Relaxed surfaces of CsInSb3Bi (Pnma)

Miller indices refer to the conventional cell with roughly a = 11.1 Å, b = 4.4 Å, c = 19.1 Å. A slab's termination, or an adsorbate's site, needn't be the most stable one. Unless it was free, the lattice is the bulk crystal's, which may come from another functional.

A (001) slab (8 Bi, 8 Cs, 8 In and 24 Sb atoms), relaxed in r2SCAN+rVV10 with the first 24 atoms held:
48
Lattice="8.7283 0 0 0 11.1884 0 0 0 35.296" pbc="T T F"
In 3.273 9.106 13.885
In 7.637 9.106 13.885
Sb 1.091 7.383 14.4
Sb 5.455 7.383 14.4
Cs 1.091 3.573 15.227
Cs 5.455 3.573 15.227
Bi 3.273 0.364 15.467
Bi 7.637 0.364 15.467
Bi 1.091 10.824 17.408
Bi 5.455 10.824 17.408
Cs 3.273 7.615 17.648
Cs 7.637 7.615 17.648
Sb 3.273 3.806 18.475
Sb 7.637 3.806 18.475
In 1.091 2.082 18.99
In 5.455 2.082 18.99
Sb 1.091 6.709 20.678
Sb 5.455 6.709 20.678
Sb 3.273 4.848 21.114
Sb 7.637 4.848 21.114
Sb 3.273 10.442 21.219
Sb 7.637 10.442 21.219
Sb 1.091 1.115 21.655
Sb 5.455 1.115 21.655
Cs 5.455 8.967 8.345
Sb 1.091 1.606 8.9
Sb 5.455 1.649 8.954
In 3.243 3.025 9.954
In 7.667 3.025 9.954
Sb 3.218 9.881 11.153
Sb 7.692 9.881 11.153
Sb 5.455 0.519 11.62
Sb 1.091 0.611 11.609
Sb 1.091 6.513 11.715
Sb 5.455 6.497 11.721
Sb 3.268 4.655 12.204
Sb 7.643 4.655 12.204
In 1.091 7.71 23.319
In 5.455 7.717 23.363
Sb 3.278 9.423 23.871
Sb 7.632 9.423 23.871
Cs 3.293 2.052 24.618
Cs 7.618 2.052 24.618
Bi 1.091 5.199 24.852
Bi 5.455 5.236 24.885
Bi 3.265 5.379 26.884
Bi 7.646 5.379 26.884
Cs 1.091 8.619 27.018

A (103) slab (8 Bi, 8 Cs, 8 In and 24 Sb atoms), relaxed in r2SCAN+rVV10 with the first 18 atoms held:
48
Lattice="4.3642 0 0 0 38.5285 0 0 0 27.2417" pbc="T T F"
Cs 1.091 32.488 11.574
Sb 3.273 20.962 11.835
Bi 3.273 9.358 11.898
In 3.273 6.45 12.076
Sb 1.091 22.797 12.369
Sb 1.091 2.998 12.568
Sb 1.091 36.213 12.724
In 3.273 37.968 13.121
Cs 3.273 16.746 13.559
Cs 1.091 12.036 13.683
In 1.091 29.342 14.12
Sb 3.273 31.097 14.518
Sb 3.273 25.783 14.674
Sb 3.273 5.985 14.872
In 1.091 22.331 15.166
Bi 1.091 19.423 15.343
Sb 1.091 7.82 15.407
Cs 3.273 34.821 15.668
Cs 1.091 1.886 8.422
Sb 3.273 15.784 9.042
Sb 3.273 21.341 8.972
Sb 3.273 34.988 9.111
In 1.091 19.614 9.151
Bi 1.091 9.384 9.816
In 1.091 12.315 9.77
Bi 3.273 29.331 9.854
Sb 1.091 36.659 9.897
Cs 3.273 25.169 10.225
Sb 1.091 17.128 10.399
Sb 1.091 5.207 10.76
Sb 3.273 13.704 10.954
Sb 3.273 1.592 11.329
Bi 1.091 28.118 11.451
Bi 3.273 0.663 15.791
Sb 1.091 27.189 15.913
Sb 1.091 15.078 16.288
Sb 3.273 23.574 16.482
Sb 3.273 11.653 16.843
Cs 1.091 3.612 17.017
Sb 3.273 30.651 17.344
Bi 3.273 19.398 17.425
Bi 1.091 37.979 17.388
In 3.273 16.466 17.472
In 3.273 9.168 18.09
Sb 1.091 32.322 18.131
Sb 1.091 12.997 18.2
Sb 1.091 7.44 18.269
Cs 3.273 26.895 18.82

A (001) slab (4 Bi, 4 Cs, 4 In and 12 Sb atoms), relaxed in r2SCAN+rVV10 with the first 12 atoms held:
24
Lattice="4.3642 0 0 0 11.1884 0 0 0 34.469" pbc="T T F"
In 3.273 9.106 13.058
Sb 1.091 7.383 13.573
Cs 1.091 3.573 14.4
Bi 3.273 0.364 14.64
Bi 1.091 10.824 16.581
Cs 3.273 7.615 16.821
Sb 3.273 3.806 17.648
In 1.091 2.082 18.163
Sb 1.091 6.709 19.851
Sb 3.273 4.848 20.287
Sb 3.273 10.442 20.392
Sb 1.091 1.115 20.828
Sb 1.091 1.58 8.176
In 3.273 3.027 9.123
Sb 3.273 9.889 10.31
Sb 1.091 0.532 10.879
Sb 1.091 6.471 10.906
Sb 3.273 4.638 11.408
In 1.091 7.662 22.515
Sb 3.273 9.414 23.039
Cs 3.273 2.084 23.757
Bi 1.091 5.184 24.067
Bi 3.273 5.317 26.129
Cs 1.091 8.543 26.126

A (101) slab (8 Bi, 8 Cs, 8 In and 24 Sb atoms), relaxed in r2SCAN+rVV10 with the first 24 atoms held:
48
Lattice="4.3642 0 0 0 21.9772 0 0 0 34.636" pbc="T T F"
Bi 1.091 20.957 12.683
In 1.091 14.246 12.996
Bi 3.273 10.339 13.31
Sb 3.273 5.931 14.2
Sb 3.273 17.481 14.295
Sb 3.273 14.68 14.741
Cs 1.091 2.861 14.962
Sb 1.091 7.253 15.58
In 1.091 20.84 15.595
Sb 1.091 18.054 16.118
Cs 1.091 11.766 16.195
Sb 3.273 0.184 16.816
Sb 1.091 5.512 17.82
Cs 3.273 15.907 18.441
Sb 3.273 9.619 18.518
In 3.273 6.833 19.041
Sb 3.273 20.42 19.056
Cs 3.273 2.835 19.674
Sb 1.091 12.993 19.895
Sb 1.091 10.192 20.341
Sb 1.091 21.742 20.436
Bi 1.091 17.334 21.326
In 3.273 13.428 21.64
Bi 3.273 6.716 21.953
Sb 3.273 4.408 8.566
In 3.273 1.61 8.659
Cs 3.273 10.194 8.904
Sb 1.091 21.943 9.085
Sb 3.273 14.113 9.628
Cs 3.273 18.88 10.134
Sb 1.091 7.413 10.274
Sb 1.091 4.597 10.468
Sb 1.091 15.708 10.541
Bi 1.091 11.658 11.694
Bi 3.273 0.884 11.818
In 3.273 7.747 12.033
In 1.091 19.926 22.603
Bi 1.091 4.812 22.818
Bi 3.273 16.015 22.942
Sb 3.273 11.965 24.095
Sb 3.273 1.099 24.168
Sb 3.273 20.26 24.362
Cs 1.091 8.793 24.502
Sb 1.091 13.56 25.008
Sb 3.273 5.731 25.551
Cs 1.091 17.479 25.732
In 1.091 4.086 25.977
Sb 1.091 1.288 26.07

A (101) slab (8 Bi, 8 Cs, 8 In and 24 Sb atoms), relaxed in r2SCAN+rVV10 with the first 24 atoms held:
48
Lattice="4.3642 0 0 0 21.9772 0 0 0 34.636" pbc="T T F"
Bi 1.091 20.957 12.683
In 1.091 14.246 12.996
Bi 3.273 10.339 13.31
Sb 3.273 5.931 14.2
Sb 3.273 17.481 14.295
Sb 3.273 14.68 14.741
Cs 1.091 2.861 14.962
Sb 1.091 7.253 15.58
In 1.091 20.84 15.595
Sb 1.091 18.054 16.118
Cs 1.091 11.766 16.195
Sb 3.273 0.184 16.816
Sb 1.091 5.512 17.82
Cs 3.273 15.907 18.441
Sb 3.273 9.619 18.518
In 3.273 6.833 19.041
Sb 3.273 20.42 19.056
Cs 3.273 2.835 19.674
Sb 1.091 12.993 19.895
Sb 1.091 10.192 20.341
Sb 1.091 21.742 20.436
Bi 1.091 17.334 21.326
In 3.273 13.428 21.64
Bi 3.273 6.716 21.953
Sb 3.273 4.354 8.612
In 3.273 1.559 8.722
Cs 3.273 10.181 8.911
Sb 1.091 21.882 8.966
Sb 3.273 14.118 9.621
Cs 3.273 18.89 10.123
Sb 1.091 7.392 10.279
Sb 1.091 4.577 10.51
Sb 1.091 15.707 10.539
Bi 1.091 11.664 11.693
Bi 3.273 0.891 11.857
In 3.273 7.745 12.035
In 1.091 19.928 22.601
Bi 1.091 4.805 22.779
Bi 3.273 16.009 22.943
Sb 3.273 1.119 24.126
Sb 3.273 11.966 24.097
Sb 3.273 20.281 24.357
Cs 1.091 8.783 24.514
Sb 1.091 13.555 25.015
Sb 3.273 5.791 25.67
Cs 1.091 17.492 25.725
In 1.091 4.137 25.914
Sb 1.091 1.342 26.024

A (110) slab (12 Bi, 12 Cs, 12 In and 36 Sb atoms), relaxed in r2SCAN+rVV10 with the first 26 atoms held:
72
Lattice="12.0094 0 0 0 18.916 0 0 0 28.3126" pbc="T T F"
Bi 6.062 8.488 11.991
Bi 0.736 17.946 12.256
Sb 7.097 14.24 12.395
Sb 7.44 4.241 12.528
Sb 8.067 16.878 12.773
In 8.341 6.906 12.88
Cs 2.279 8.247 12.858
Cs 9.73 10.669 13.422
In 3.668 12.01 13.4
Sb 3.942 2.038 13.506
Sb 4.57 14.675 13.751
Sb 4.913 4.676 13.885
Bi 11.273 0.97 14.024
Bi 5.948 10.428 14.289
Sb 0.299 14.134 14.428
Sb 0.642 5.217 14.561
Sb 1.27 11.496 14.806
Cs 7.491 1.211 14.891
In 1.543 2.552 14.913
In 8.88 16.364 15.433
Sb 9.154 7.42 15.539
Cs 2.932 17.705 15.455
Sb 9.782 13.699 15.784
Sb 10.125 4.782 15.918
Bi 4.476 8.488 16.057
Bi 11.159 17.946 16.322
Sb 7.9 5.159 7.934
Cs 4.76 7.678 8.321
Bi 1.303 16.397 8.48
Sb 10.409 16.65 8.552
Sb 9.579 13.949 8.931
Sb 5.44 2.103 9.084
Cs 11.594 10.654 9.111
In 8.86 7.178 9.466
Sb 6.886 14.67 9.538
Bi 0.988 0.405 9.663
In 5.724 12.085 9.733
Sb 6.041 4.638 10.008
Cs 9.238 1.834 10.056
Bi 7.77 10.078 10.095
Sb 3.02 11.888 10.497
In 3.159 2.323 10.703
Sb 2.531 5.12 10.822
Sb 1.851 14.551 10.896
Cs 4.643 17.652 11.023
In 10.46 16.415 11.425
Sb 10.82 7.485 11.451
Sb 11.249 13.653 11.555
Sb 11.881 4.822 11.818
Sb 5.34 14.28 16.495
Sb 5.972 4.195 16.757
In 6.762 6.957 16.888
Sb 6.401 16.943 16.862
Cs 0.569 8.194 17.29
Sb 3.361 5.093 17.416
Sb 2.681 14.578 17.491
In 2.053 11.781 17.61
Sb 2.192 2.43 17.815
Bi 9.451 0.62 18.217
Cs 7.983 11.292 18.256
Sb 11.18 14.096 18.304
In 11.497 2.627 18.58
Bi 4.224 9.863 18.65
Sb 10.335 5.212 18.775
In 8.361 16.636 18.847
Cs 5.627 1.196 19.202
Sb 11.781 11.561 19.228
Sb 7.642 4.491 19.382
Bi 3.909 6.939 19.833
Sb 6.812 7.192 19.761
Cs 0.452 17.136 19.992
Sb 9.322 14.617 20.379
